Relaxed crystal structures

Hg3CdO4 (I-42m), relaxed in r2SCAN:
{"group": "I-42m", "cell": {"a": 5.187, "c": 10.379}, "sites": [["Hg", "2a", 0, 0, 0], ["Hg", "4d", 0, 0.5, 0.25], ["Cd", "2b", 0, 0, 0.5], ["O", "8i", 0.2437, 0.2437, 0.3781]]}

Au3SbO4 (I-42m), relaxed in r2SCAN:
{"group": "I-42m", "cell": {"a": 5.118, "c": 10.358}, "sites": [["Au", "2a", 0, 0, 0], ["Au", "4d", 0, 0.5, 0.25], ["Sb", "2b", 0, 0, 0.5], ["O", "8i", 0.2159, 0.2159, 0.395]]}

ZnPt3O4 (P-43n), relaxed in r2SCAN:
{"group": "P-43n", "cell": {"a": 5.734}, "sites": [["Pt", "6d", 0.25, 0, 0.5], ["Zn", "2a", 0, 0, 0], ["O", "8e", 0.2082, 0.2082, 0.2082]]}

Pb3ZnO4 (P-43n), relaxed in r2SCAN:
{"group": "P-43n", "cell": {"a": 6.461}, "sites": [["Pb", "6d", 0.25, 0, 0.5], ["Zn", "2a", 0, 0, 0], ["O", "8e", 0.1773, 0.1773, 0.1773]]}

Pb3ZnO4 (I-43m), relaxed in r2SCAN:
{"group": "I-43m", "cell": {"a": 6.272}, "sites": [["Pb", "6b", 0, 0.5, 0.5], ["Zn", "2a", 0, 0, 0], ["O", "8c", 0.1855, 0.1855, 0.1855]]}

Tl3TaO4 (I-43m), relaxed in r2SCAN:
{"group": "I-43m", "cell": {"a": 6.871}, "sites": [["Tl", "6b", 0, 0.5, 0.5], ["Ta", "2a", 0, 0, 0], ["O", "8c", 0.1564, 0.1564, 0.1564]]}

Pb3GeO4 (I-43m), relaxed in r2SCAN:
{"group": "I-43m", "cell": {"a": 6.565}, "sites": [["Pb", "6b", 0, 0.5, 0.5], ["Ge", "2a", 0, 0, 0], ["O", "8c", 0.1558, 0.1558, 0.1558]]}

Hg3CdO4 (P-43m), relaxed in r2SCAN:
{"group": "P-43m", "cell": {"a": 5.188}, "sites": [["Hg", "3c", 0, 0.5, 0.5], ["Cd", "1a", 0, 0, 0], ["O", "4e", 0.2438, 0.2438, 0.2438]]}

Pb3CdO4 (P-43n), relaxed in r2SCAN:
{"group": "P-43n", "cell": {"a": 6.579}, "sites": [["Pb", "6d", 0.25, 0, 0.5], ["Cd", "2a", 0, 0, 0], ["O", "8e", 0.1938, 0.1938, 0.1938]]}

Hg3CdO4 (P-43m), relaxed in HSEsol:
{"group": "P-43m", "cell": {"a": 5.118}, "sites": [["Hg", "3c", 0, 0.5, 0.5], ["Cd", "1a", 0, 0, 0], ["O", "4e", 0.2451, 0.2451, 0.2451]]}
